Relaxed point defects in HgCd4Te5 (R3m)

Each is one defect in a periodic cell, named by the atoms that it adds and removes. Nearby atoms may have rearranged, and its site needn't be the most stable one. Unless it was free, the lattice is the bulk crystal's, which may come from another functional.

Hg in place of one Te atom (Cd28Hg8Te34, charge -1, atomic moments summing to 0.6 μB), relaxed in r2SCAN+rVV10:
70
Lattice="-9.2207 -7.9853 0 2.3052 -11.978 0 0 -2.6618 18.8117" pbc="T T T"
Hg -2.171 -12.029 0.004
Hg -4.645 -8.026 0.001
Hg -6.976 -11.576 0.308
Hg -6.986 -14.458 0.814
Te -4.652 -15.943 2.594
Te -0.002 -7.988 2.63
Te -6.921 -19.873 2.826
Te -2.305 -3.969 2.847
Te -2.326 -11.939 2.855
Te -4.58 -7.926 2.859
Te -6.931 -11.85 3.12
Cd 0.016 -13.27 3.731
Cd -4.695 -5.218 3.715
Cd -6.92 -17.156 3.756
Cd -4.586 -13.409 3.758
Cd -2.228 -9.253 3.751
Cd -0.045 -5.44 3.76
Cd -6.921 -9.117 3.858
Te -6.918 -17.31 6.601
Te -4.607 -13.325 6.612
Te -0.006 -13.309 6.586
Te -2.301 -9.319 6.596
Te -4.61 -5.32 6.579
Te -0.008 -5.347 6.606
Te -6.908 -9.289 6.677
Cd -4.59 -10.665 7.545
Cd 0.002 -10.655 7.55
Cd -0.007 -2.682 7.509
Cd -4.599 -18.596 7.572
Cd -6.915 -14.661 7.553
Cd -2.296 -14.654 7.557
Cd -2.313 -6.667 7.556
Te -0.006 -2.722 10.336
Te -4.603 -18.654 10.391
Te -6.919 -14.674 10.384
Te -2.299 -14.671 10.39
Te -4.601 -10.689 10.38
Te -0.016 -10.68 10.382
Te -2.293 -6.713 10.391
Cd -6.917 -20.023 11.256
Cd -4.607 -15.997 11.343
Cd -6.916 -12.012 11.312
Cd -4.609 -8.032 11.336
Cd -2.299 -4.05 11.318
Cd -2.304 -12.022 11.372
Cd 0.023 -8.034 11.377
Te -6.917 -20.135 14.058
Te -6.906 -12.043 14.138
Te -2.273 -4.107 14.138
Te -4.644 -16.062 14.153
Te -2.293 -12.044 14.192
Te 0.033 -8.101 14.208
Te -4.637 -8.032 14.155
Cd -2.285 -17.342 15.137
Cd -4.615 -13.397 15.082
Cd 0.014 -13.446 15.128
Cd 0.053 -5.425 15.118
Cd -6.902 -17.523 15.177
Cd -6.916 -9.413 15.17
Cd -2.361 -9.356 15.164
Hg -5.298 -18.195 17.398
Hg 0.637 -10.294 17.478
Te -2.435 -17.346 17.946
Te -4.604 -13.402 17.919
Te 0.075 -13.194 17.928
Te -0.093 -5.338 17.94
Te -2.175 -9.466 17.966
Te -6.852 -9.144 17.96
Hg -9.105 -10.591 18.756
Hg -2.466 -6.815 18.804

Hg in place of one Te atom (Cd28Hg8Te34, charge -3, atomic moments summing to 0.7 μB), relaxed in r2SCAN+rVV10:
70
Lattice="-9.2207 -7.9853 0 2.3052 -11.978 0 0 -2.6618 18.8117" pbc="T T T"
Hg -6.885 -14.574 0.927
Te -4.546 -15.965 2.735
Te -0.005 -7.979 2.74
Te -6.89 -19.897 2.792
Te -2.318 -11.97 2.798
Te -6.893 -11.93 2.766
Te -2.234 -4 2.824
Te -4.596 -7.987 2.869
Cd 0.027 -13.289 3.645
Cd -6.88 -17.193 3.719
Cd -4.644 -13.338 3.74
Cd -6.929 -9.323 3.744
Cd -2.24 -9.311 3.734
Cd -4.585 -5.281 3.714
Cd 0.102 -5.359 3.755
Te 0.013 -13.304 6.541
Te -6.911 -17.301 6.598
Te -4.6 -13.303 6.615
Te -6.919 -9.307 6.616
Te -2.311 -9.325 6.606
Te -4.604 -5.322 6.595
Te 0.001 -5.327 6.625
Cd -4.603 -18.624 7.544
Cd -6.904 -14.647 7.546
Cd -2.278 -14.637 7.518
Cd 0.009 -10.657 7.523
Cd -2.306 -6.663 7.536
Cd -0.005 -2.663 7.535
Cd -4.614 -10.65 7.555
Te -4.621 -18.636 10.374
Te -6.922 -14.649 10.378
Te -2.297 -14.629 10.356
Te -4.628 -10.654 10.392
Te -0.014 -10.648 10.358
Te -2.341 -6.657 10.369
Te -0.014 -2.678 10.37
Cd -6.93 -19.979 11.328
Cd -4.594 -15.971 11.33
Cd -0.028 -7.983 11.326
Cd -6.932 -11.997 11.359
Cd -2.307 -11.98 11.356
Cd -4.629 -7.995 11.372
Cd -2.318 -4.005 11.353
Te -6.927 -19.981 14.117
Te -4.624 -15.975 14.119
Te -0.035 -7.998 14.114
Te -0.029 -15.989 14.164
Te -6.931 -12.022 14.17
Te -2.29 -11.962 14.168
Te -4.661 -7.979 14.176
Cd -2.333 -17.293 15.225
Cd -4.57 -13.321 15.163
Cd 0.016 -13.343 15.171
Cd -6.953 -9.373 15.182
Cd -2.351 -9.287 15.194
Cd -0.041 -5.356 15.187
Cd -6.935 -17.325 15.284
Hg -5.28 -18.21 17.448
Hg -7.015 -15.36 17.444
Hg 0.581 -10.15 17.498
Te -2.392 -17.408 18.022
Te -4.725 -13.454 17.959
Te 0.006 -13.119 17.961
Te -2.271 -9.415 17.994
Te -6.848 -9.155 17.971
Te 0.098 -5.322 17.99
Hg -6.878 -22.533 18.658
Hg -2.249 -14.689 18.661
Hg -2.28 -6.682 18.693
Hg -4.655 -10.744 18.787

Cd in place of one Te atom (Cd29Hg7Te34, charge +2), loosely relaxed in r2SCAN+rVV10:
70
Lattice="-9.2207 -7.9853 0 2.3052 -11.978 0 0 -2.6618 18.8117" pbc="T T T"
Hg -2.222 -11.88 0.048
Hg -4.256 -16.142 0.087
Hg -0.285 -8.121 0.144
Hg -2.304 -4.029 0.05
Hg -0.013 -0.103 0.128
Hg -6.908 -11.738 0.156
Te -2.289 -11.937 2.841
Te -4.62 -7.967 2.795
Te -2.343 -3.974 2.843
Te -6.922 -19.986 2.893
Te -4.633 -15.944 2.853
Te -6.924 -11.974 2.919
Te 0.016 -7.947 2.899
Cd -6.906 -17.337 3.814
Cd -4.561 -13.279 3.811
Cd -0.023 -13.311 3.832
Cd -6.881 -9.281 3.829
Cd -2.335 -9.296 3.814
Cd -4.614 -5.341 3.812
Cd -0.057 -5.274 3.844
Te -6.915 -17.296 6.612
Te -4.611 -13.299 6.609
Te -0.011 -13.295 6.628
Te -6.919 -9.314 6.626
Te -2.305 -9.303 6.608
Te -4.633 -5.318 6.609
Te -0.006 -5.33 6.634
Cd -6.904 -14.642 7.549
Cd -2.306 -14.639 7.54
Cd -4.601 -10.642 7.538
Cd 0.002 -10.639 7.549
Cd -2.323 -6.648 7.546
Cd -0.008 -2.667 7.534
Cd -4.616 -18.641 7.559
Te -4.616 -18.622 10.383
Te -6.92 -14.647 10.373
Te -2.295 -14.633 10.354
Te -4.605 -10.648 10.352
Te 0.005 -10.638 10.376
Te -2.316 -6.652 10.361
Te -0.009 -2.665 10.351
Cd -6.909 -11.977 11.239
Cd -6.912 -19.987 11.26
Cd -4.588 -15.952 11.276
Cd -2.298 -11.981 11.263
Cd -4.613 -7.996 11.267
Cd -0.018 -7.979 11.286
Cd -2.304 -4.001 11.274
Te -6.925 -20.016 14.122
Te -4.55 -15.952 14.137
Te -2.329 -12.005 14.096
Te -6.922 -11.949 14.075
Te -4.567 -7.998 14.104
Te -2.305 -3.993 14.107
Te -0.034 -7.955 14.154
Cd -6.9 -17.311 14.527
Cd -2.259 -17.352 15.025
Cd -4.651 -13.279 15.008
Cd -0.046 -13.326 15.007
Cd -2.299 -9.384 15.03
Cd -6.858 -9.304 14.995
Cd 0.027 -5.272 15.011
Te -2.26 -17.2 17.848
Te -4.612 -13.362 17.839
Te 0.098 -13.285 17.836
Te -7.027 -9.332 17.82
Te -0.001 -5.372 17.84
Te -2.374 -9.325 17.854
Cd -6.898 -17.329 18.537
Hg -4.734 -10.702 18.8

Cd in place of one Te atom (Cd29Hg7Te34, charge -2), loosely relaxed in r2SCAN+rVV10:
70
Lattice="-9.2207 -7.9853 0 2.3052 -11.978 0 0 -2.6618 18.8117" pbc="T T T"
Hg -6.922 -12.514 0.003
Cd -7.083 -15 0.998
Te -4.702 -15.931 2.667
Te -6.914 -19.909 2.78
Te -2.322 -11.99 2.767
Te -4.615 -7.93 2.797
Te 0.059 -7.948 2.779
Te -2.27 -3.965 2.809
Te -6.92 -11.844 3.025
Cd -2.319 -9.332 3.637
Cd -4.639 -5.238 3.622
Cd 0.018 -13.273 3.703
Cd -4.627 -13.332 3.758
Cd -6.923 -9.165 3.841
Cd 0.016 -5.314 3.822
Cd -6.887 -17.292 3.854
Te -2.286 -9.29 6.518
Te -4.635 -5.285 6.512
Te -4.575 -13.301 6.621
Te 0.011 -13.3 6.575
Te -6.913 -17.293 6.681
Te -6.898 -9.266 6.686
Te -0.012 -5.326 6.664
Cd -0.024 -10.654 7.545
Cd -4.564 -10.631 7.529
Cd -2.358 -6.643 7.507
Cd 0.006 -2.652 7.542
Cd -4.569 -18.587 7.598
Cd -6.887 -14.613 7.562
Cd -2.27 -14.643 7.56
Te -2.352 -6.655 10.347
Te -4.599 -18.628 10.418
Te -6.904 -14.636 10.393
Te -2.287 -14.643 10.393
Te -4.588 -10.655 10.376
Te -0.022 -10.653 10.374
Te -0.009 -2.708 10.371
Cd -6.922 -20.002 11.275
Cd -0.025 -7.968 11.297
Cd -4.594 -15.964 11.376
Cd -6.895 -11.974 11.361
Cd -2.3 -11.996 11.412
Cd -4.607 -8.013 11.397
Cd -2.306 -4.02 11.398
Te -6.912 -20.121 14.07
Te -0.008 -8.021 14.103
Te -4.605 -16.024 14.178
Te -6.897 -12.009 14.177
Te -2.293 -12.009 14.226
Te -4.616 -8.021 14.204
Te -2.305 -4.038 14.215
Cd -6.911 -17.467 15.078
Cd 0.027 -5.388 15.145
Cd -4.603 -13.367 15.177
Cd -6.91 -9.374 15.242
Cd -2.312 -9.322 15.245
Cd -2.282 -17.348 15.251
Cd 0.019 -13.369 15.254
Hg 0.591 -9.938 17.253
Hg -5.339 -17.97 17.434
Te -2.372 -17.429 18.042
Te -4.709 -13.49 17.979
Te 0.043 -13.072 18.032
Te -6.937 -9.069 18.017
Te 0.136 -5.408 17.951
Te -2.282 -9.481 18.05
Hg -2.147 -14.718 18.601
Hg -9.191 -10.641 18.59
Hg -4.763 -10.726 18.66
Hg -2.269 -6.747 18.663

Cd in place of one Te atom (Cd29Hg7Te34, charge -4), loosely relaxed in r2SCAN+rVV10:
70
Lattice="-9.2207 -7.9853 0 2.3052 -11.978 0 0 -2.6618 18.8117" pbc="T T T"
Hg -5.94 -14.181 0.723
Te -2.342 -11.977 2.743
Te -0.016 -7.939 2.729
Te -2.268 -3.965 2.742
Te -6.923 -19.879 2.778
Te -6.913 -11.869 2.817
Te -4.571 -15.954 2.864
Te -4.599 -7.984 2.851
Cd -0.004 -13.275 3.629
Cd -6.94 -17.194 3.71
Cd -2.242 -9.315 3.688
Cd -4.552 -5.296 3.69
Cd 0.06 -5.305 3.689
Cd -4.646 -13.275 3.783
Cd -6.96 -9.262 3.755
Te 0.018 -13.299 6.528
Te -6.929 -17.289 6.595
Te -6.933 -9.293 6.632
Te -2.322 -9.319 6.585
Te -4.626 -5.315 6.581
Te -0.014 -5.31 6.584
Te -4.609 -13.29 6.652
Cd -6.933 -14.633 7.539
Cd -2.268 -14.631 7.498
Cd -0.008 -10.653 7.509
Cd -2.317 -6.649 7.499
Cd -4.62 -18.613 7.556
Cd -4.62 -10.628 7.562
Cd -0.013 -2.665 7.55
Te -2.271 -14.61 10.326
Te -0.013 -10.644 10.333
Te -2.375 -6.634 10.332
Te -4.653 -18.649 10.378
Te -6.932 -14.642 10.367
Te -4.639 -10.646 10.394
Te -0.029 -2.681 10.386
Cd -4.571 -15.962 11.28
Cd -2.304 -11.963 11.346
Cd -0.065 -7.971 11.285
Cd -6.964 -19.99 11.395
Cd -6.938 -11.996 11.383
Cd -4.642 -7.985 11.378
Cd -2.331 -4.006 11.402
Te -4.577 -15.959 14.044
Te -2.273 -11.96 14.139
Te -0.122 -8.002 14.057
Te -6.963 -19.832 14.163
Te -0.041 -15.975 14.207
Te -6.941 -12.025 14.181
Te -4.689 -8.004 14.17
Cd -4.547 -13.334 15.135
Cd -2.367 -17.309 15.222
Cd 0.047 -13.297 15.209
Cd -7.022 -9.348 15.179
Cd -2.38 -9.309 15.208
Cd -0.05 -5.389 15.187
Cd -6.974 -16.979 15.445
Hg -5.769 -18.74 17.303
Cd -6.942 -15.168 17.517
Te -4.57 -13.464 17.925
Te -2.649 -17.682 17.983
Te -0.118 -13.239 18.001
Te -6.768 -9.357 17.974
Te -2.119 -9.423 17.982
Te 0.072 -5.356 17.993
Hg 0.786 -10.224 18.346
Hg -2.185 -15.02 18.53
Hg -2.395 -6.661 18.531
Hg -6.914 -22.545 18.584
Hg -4.449 -10.787 18.731

Cd in place of one Te atom (Cd29Hg7Te34, charge +1, atomic moments summing to 0.5 μB), relaxed in r2SCAN+rVV10:
70
Lattice="-9.2207 -7.9853 0 2.3052 -11.978 0 0 -2.6618 18.8117" pbc="T T T"
Hg -2.196 -11.947 0.036
Hg -4.749 -8.093 0.05
Hg -0.132 -7.866 0.049
Hg -6.896 -19.938 0.054
Hg -2.325 -4.08 0.061
Hg -6.973 -11.639 0.202
Te -4.591 -16.003 2.784
Te -2.303 -11.983 2.849
Te -6.909 -19.977 2.864
Te -6.905 -12.026 2.943
Te -4.612 -8.012 2.859
Te 0.013 -8.012 2.877
Te -2.306 -4.002 2.866
Cd -6.868 -17.31 3.796
Cd -4.552 -13.393 3.798
Cd 0 -13.314 3.784
Cd -6.913 -9.317 3.823
Cd -2.308 -9.341 3.806
Cd -0.036 -5.366 3.823
Cd -4.609 -5.345 3.785
Te -6.912 -17.308 6.613
Te -4.611 -13.316 6.613
Te -0.004 -13.307 6.602
Te -6.914 -9.319 6.633
Te -2.299 -9.317 6.62
Te -4.608 -5.332 6.606
Te 0.004 -5.33 6.634
Cd -4.604 -18.632 7.549
Cd -2.299 -14.652 7.528
Cd -4.6 -10.657 7.537
Cd 0.007 -10.654 7.548
Cd -0.007 -2.664 7.527
Cd -6.907 -14.656 7.551
Cd -2.303 -6.66 7.552
Te -2.288 -14.636 10.35
Te 0.001 -2.67 10.347
Te -4.62 -18.629 10.373
Te -6.919 -14.652 10.377
Te -4.604 -10.649 10.356
Te 0.002 -10.638 10.375
Te -2.319 -6.646 10.373
Cd -6.917 -19.987 11.273
Cd -4.583 -15.962 11.268
Cd -6.908 -11.983 11.255
Cd -2.301 -11.984 11.28
Cd -4.619 -7.994 11.276
Cd -0.02 -7.979 11.298
Cd -2.294 -3.989 11.293
Te -6.913 -20.043 14.125
Te -4.531 -15.963 14.122
Te -6.915 -11.961 14.087
Te -2.317 -12.014 14.112
Te -4.597 -7.997 14.101
Te -2.28 -3.985 14.119
Te -0.041 -7.973 14.161
Cd -6.889 -17.328 14.524
Cd -4.648 -13.295 15.041
Cd -2.232 -17.345 15.067
Cd -0.036 -13.329 15.1
Cd -2.334 -9.379 15.058
Cd -6.86 -9.332 15.086
Cd 0.038 -5.292 15.057
Te -2.213 -17.247 17.871
Te -4.611 -13.412 17.868
Te 0.064 -13.202 17.91
Te -2.461 -9.361 17.87
Te -6.938 -9.271 17.893
Te -0.055 -5.315 17.881
Cd -6.982 -17.171 18.276
Hg -4.613 -18.497 18.696

Cd in place of one Te atom (Cd29Hg7Te34, charge -1, atomic moments summing to 0.6 μB), loosely relaxed in r2SCAN+rVV10:
70
Lattice="-9.2207 -7.9853 0 2.3052 -11.978 0 0 -2.6618 18.8117" pbc="T T T"
Hg -7.084 -12.228 0.047
Cd -6.826 -14.807 1.074
Te -4.692 -15.934 2.681
Te 0.069 -7.939 2.651
Te -6.925 -19.909 2.769
Te -2.313 -11.957 2.773
Te -4.596 -7.973 2.783
Te -2.28 -3.961 2.796
Te -6.937 -11.925 3.02
Cd -4.596 -5.295 3.636
Cd 0.009 -13.27 3.717
Cd -2.251 -9.297 3.675
Cd -6.942 -17.274 3.84
Cd -4.567 -13.338 3.813
Cd -6.93 -9.177 3.794
Cd -0.05 -5.388 3.83
Te -2.282 -9.293 6.533
Te -4.633 -5.313 6.509
Te -4.595 -13.316 6.642
Te -0.002 -13.306 6.572
Te -6.909 -9.313 6.628
Te -6.92 -17.312 6.653
Te -0.021 -5.334 6.651
Cd -4.568 -10.635 7.522
Cd -0.007 -2.659 7.541
Cd -4.582 -18.631 7.557
Cd -2.277 -14.666 7.552
Cd -6.915 -14.645 7.567
Cd -0.025 -10.663 7.559
Cd -2.349 -6.657 7.552
Te -4.596 -18.647 10.377
Te -6.919 -14.655 10.399
Te -2.29 -14.655 10.38
Te -4.591 -10.658 10.363
Te -0.026 -10.665 10.388
Te -2.307 -6.679 10.389
Te -0.002 -2.691 10.366
Cd -6.916 -19.989 11.286
Cd -4.597 -15.988 11.33
Cd -6.896 -11.983 11.329
Cd -2.313 -12.011 11.392
Cd -4.607 -8.014 11.37
Cd 0.009 -8.013 11.38
Cd -2.298 -4.019 11.362
Te -6.924 -20.097 14.099
Te -4.623 -16.05 14.138
Te -6.906 -12.014 14.156
Te -2.312 -12.031 14.208
Te 0.009 -8.073 14.215
Te -4.639 -8.007 14.184
Te -2.293 -4.044 14.184
Cd -4.622 -13.399 15.108
Cd 0.031 -5.39 15.122
Cd -6.9 -17.476 15.164
Cd -2.283 -17.326 15.202
Cd 0.002 -13.387 15.213
Cd -6.917 -9.388 15.213
Cd -2.371 -9.355 15.2
Hg -5.246 -18.078 17.389
Hg 0.625 -9.688 17.647
Te -4.697 -13.573 17.927
Te -0.034 -5.339 17.941
Te -2.347 -17.312 18.009
Te 0.099 -12.945 17.975
Te -2.322 -9.527 18.006
Te -6.864 -9.109 17.997
Hg -6.874 -22.528 18.629
Hg -2.052 -14.61 18.646
Hg -4.786 -10.86 18.68
Hg -2.386 -6.831 18.691

Cd in place of one Te atom (Cd29Hg7Te34, charge -3, atomic moments summing to 0.6 μB), relaxed in r2SCAN+rVV10:
70
Lattice="-9.2207 -7.9853 0 2.3052 -11.978 0 0 -2.6618 18.8117" pbc="T T T"
Hg -5.861 -14.366 0.868
Te 0.037 -7.945 2.601
Te -6.914 -19.914 2.784
Te -2.334 -11.97 2.761
Te -6.895 -11.898 2.784
Te -4.595 -8.011 2.839
Te -2.233 -3.993 2.761
Te -4.548 -15.971 3.004
Cd -0.006 -13.298 3.638
Cd -2.183 -9.287 3.645
Cd -6.966 -17.228 3.722
Cd 0.102 -5.362 3.692
Cd -4.493 -5.342 3.716
Cd -4.64 -13.249 3.845
Cd -6.943 -9.301 3.764
Te 0.002 -13.299 6.526
Te -2.31 -9.301 6.541
Te -6.947 -17.298 6.599
Te -6.934 -9.288 6.624
Te -4.602 -5.329 6.598
Te -0.013 -5.323 6.572
Te -4.61 -13.275 6.692
Cd -4.623 -18.603 7.541
Cd -6.938 -14.64 7.541
Cd -2.272 -14.643 7.511
Cd -0.03 -10.652 7.517
Cd -2.298 -6.662 7.543
Cd -0.019 -2.669 7.514
Cd -4.606 -10.596 7.554
Te -2.293 -14.629 10.345
Te -0.033 -10.649 10.345
Te -4.644 -18.642 10.368
Te -6.939 -14.649 10.373
Te -4.632 -10.63 10.389
Te -2.339 -6.651 10.377
Te -0.031 -2.678 10.351
Cd -6.959 -19.988 11.333
Cd -4.595 -15.97 11.3
Cd -6.939 -11.988 11.33
Cd -2.324 -11.98 11.346
Cd -0.032 -7.996 11.337
Cd -4.641 -7.975 11.375
Cd -2.323 -3.999 11.374
Te -6.976 -19.881 14.116
Te -4.631 -15.953 14.084
Te -6.959 -12.003 14.139
Te -0.102 -8.008 14.134
Te -0.043 -15.961 14.183
Te -2.307 -11.966 14.151
Te -4.695 -7.971 14.179
Cd -4.597 -13.31 15.12
Cd -7.022 -9.345 15.148
Cd -2.361 -17.274 15.205
Cd 0.022 -13.3 15.183
Cd -2.412 -9.316 15.201
Cd -0.051 -5.353 15.153
Cd -6.985 -17.141 15.359
Hg -5.43 -18.523 17.219
Cd -7.042 -15.368 17.762
Te -4.735 -13.504 17.909
Te -2.484 -17.473 17.994
Te -0.026 -13.102 17.977
Te -2.249 -9.483 17.979
Te -6.875 -9.31 17.962
Te 0.06 -5.413 17.957
Hg 0.771 -10.027 18.056
Hg -2.218 -14.758 18.587
Hg 2.257 -14.616 18.642
Hg -2.38 -6.747 18.609
Hg -4.605 -10.802 18.747

Hg in place of one Te atom (Cd64Hg17Te79, charge +2), relaxed in r2SCAN+rVV10:
160
Lattice="-18.4414 0 0 -9.2207 -15.9707 0 -9.2207 5.3236 18.8117" pbc="T T T"
Hg -11.508 -11.99 0.001
Hg -6.958 -12.003 0.005
Hg -9.226 -7.988 0.016
Hg -11.521 -4 0.012
Hg -6.914 -4.001 0.014
Hg -2.306 -3.967 0.008
Hg -18.437 -0.014 0.022
Hg -4.581 -0.026 0.002
Hg -21.155 -12.218 0.138
Hg -15.72 -12.222 0.131
Hg -4.677 -7.96 0.069
Hg -13.763 -7.938 0.08
Hg -18.438 -7.506 0.144
Hg -9.219 -0.091 0.074
Te -25.343 -11.98 2.821
Te -16.162 -11.958 2.846
Te -11.528 -11.981 2.819
Te -9.216 -7.983 2.829
Te -20.735 -4.005 2.823
Te -16.135 -4 2.811
Te -11.516 -3.993 2.826
Te -6.911 -3.996 2.829
Te -18.434 -0.002 2.834
Te -13.823 0.005 2.814
Te -4.602 0.006 2.82
Te -20.717 -11.963 2.854
Te -23.08 -7.971 2.858
Te -18.44 -8.025 2.855
Te -13.798 -7.967 2.868
Te -9.213 -0.031 2.862
Cd -16.127 -1.337 3.745
Cd -18.439 -13.358 3.776
Cd -27.658 -13.309 3.758
Cd -23.055 -13.318 3.772
Cd -13.826 -13.312 3.769
Cd -25.382 -9.337 3.782
Cd -20.794 -9.294 3.78
Cd -16.089 -9.293 3.778
Cd -11.496 -9.335 3.78
Cd -23.047 -5.298 3.784
Cd -18.432 -5.321 3.768
Cd -13.829 -5.288 3.782
Cd -9.217 -5.325 3.774
Cd -20.743 -1.338 3.751
Cd -11.549 -1.344 3.781
Cd -6.881 -1.347 3.783
Te -27.658 -13.306 6.577
Te -23.05 -13.307 6.579
Te -18.437 -13.306 6.583
Te -13.828 -13.31 6.579
Te -25.358 -9.319 6.594
Te -20.745 -9.316 6.588
Te -16.135 -9.316 6.584
Te -11.52 -9.315 6.594
Te -23.05 -5.322 6.596
Te -18.439 -5.324 6.576
Te -13.827 -5.317 6.595
Te -9.219 -5.324 6.591
Te -20.746 -1.335 6.571
Te -16.127 -1.329 6.565
Te -11.524 -1.33 6.594
Te -6.913 -1.336 6.596
Cd -27.662 -10.653 7.528
Cd -13.827 -10.65 7.515
Cd -23.054 -10.65 7.519
Cd -18.441 -10.647 7.517
Cd -25.357 -6.657 7.528
Cd -20.744 -6.652 7.518
Cd -16.136 -6.652 7.515
Cd -11.524 -6.654 7.529
Cd -23.045 -2.66 7.527
Cd -18.435 -2.654 7.498
Cd -13.835 -2.655 7.529
Cd -9.223 -2.666 7.529
Cd -20.739 1.322 7.506
Cd -16.139 1.325 7.505
Cd -11.527 1.333 7.516
Cd -6.912 1.328 7.517
Te -23.053 -10.654 10.333
Te -13.826 -10.657 10.332
Te -27.662 -10.65 10.349
Te -18.44 -10.647 10.332
Te -20.74 -6.647 10.333
Te -16.142 -6.647 10.331
Te -23.047 -2.66 10.347
Te -18.439 -2.657 10.318
Te -13.834 -2.659 10.349
Te -20.739 1.326 10.327
Te -16.139 1.328 10.325
Te -11.534 1.334 10.332
Te -6.906 1.331 10.333
Te -25.362 -6.652 10.353
Te -11.52 -6.654 10.353
Te -9.221 -2.668 10.351
Cd -23.046 -7.989 11.231
Cd -13.84 -7.992 11.231
Cd -9.221 0.007 11.231
Cd -29.968 -11.991 11.264
Cd -25.358 -11.99 11.26
Cd -20.748 -11.978 11.264
Cd -16.137 -11.98 11.265
Cd -27.663 -7.994 11.269
Cd -18.443 -7.986 11.264
Cd -25.351 -3.989 11.264
Cd -20.736 -3.986 11.262
Cd -16.148 -3.988 11.266
Cd -11.534 -3.99 11.265
Cd -23.042 0.004 11.264
Cd -18.44 -0.004 11.259
Cd -13.84 0.006 11.266
Te -27.661 -8.03 14.124
Te -23.02 -7.999 14.063
Te -18.436 -7.981 14.092
Te -13.853 -8.003 14.065
Te -25.319 -3.972 14.117
Te -20.739 -3.991 14.088
Te -16.137 -3.99 14.092
Te -11.557 -3.974 14.118
Te -23.041 -0.005 14.088
Te -18.437 -0.002 14.086
Te -13.833 -0.004 14.092
Te -9.216 0.031 14.065
Te -25.342 3.986 14.092
Te -20.737 3.987 14.09
Te -16.13 3.987 14.086
Te -11.524 3.988 14.091
Cd -27.659 -5.327 14.673
Cd -30.015 -9.326 15.001
Cd -25.308 -9.325 14.996
Cd -20.722 -9.33 15.034
Cd -16.155 -9.333 15.034
Cd -23.021 -5.359 14.994
Cd -13.859 -5.366 14.999
Cd -18.439 -5.322 15.02
Cd -25.372 -1.288 14.993
Cd -20.741 -1.334 15.012
Cd -16.138 -1.332 15.02
Cd -11.503 -1.289 15.001
Cd -23.04 2.654 15.018
Cd -18.435 2.657 15.011
Cd -13.83 2.656 15.017
Cd -9.214 2.685 15.033
Te -29.919 -9.367 17.828
Te -25.39 -9.378 17.824
Te -32.301 -5.278 17.828
Hg -27.683 -5.325 17.849
Te -23.025 -5.256 17.824
Te -18.443 -5.313 17.846
Te -30.021 -1.337 17.829
Te -25.292 -1.34 17.821
Te -20.727 -1.324 17.834
Te -16.151 -1.325 17.843
Te -18.434 2.638 17.832
Te -23.035 2.653 17.844
Te -13.833 2.651 17.843
Te -34.569 -9.323 17.854
Te -20.736 -9.319 17.857
Te -27.655 2.655 17.853
Hg -25.348 1.348 18.803
Hg -23.062 5.303 18.806
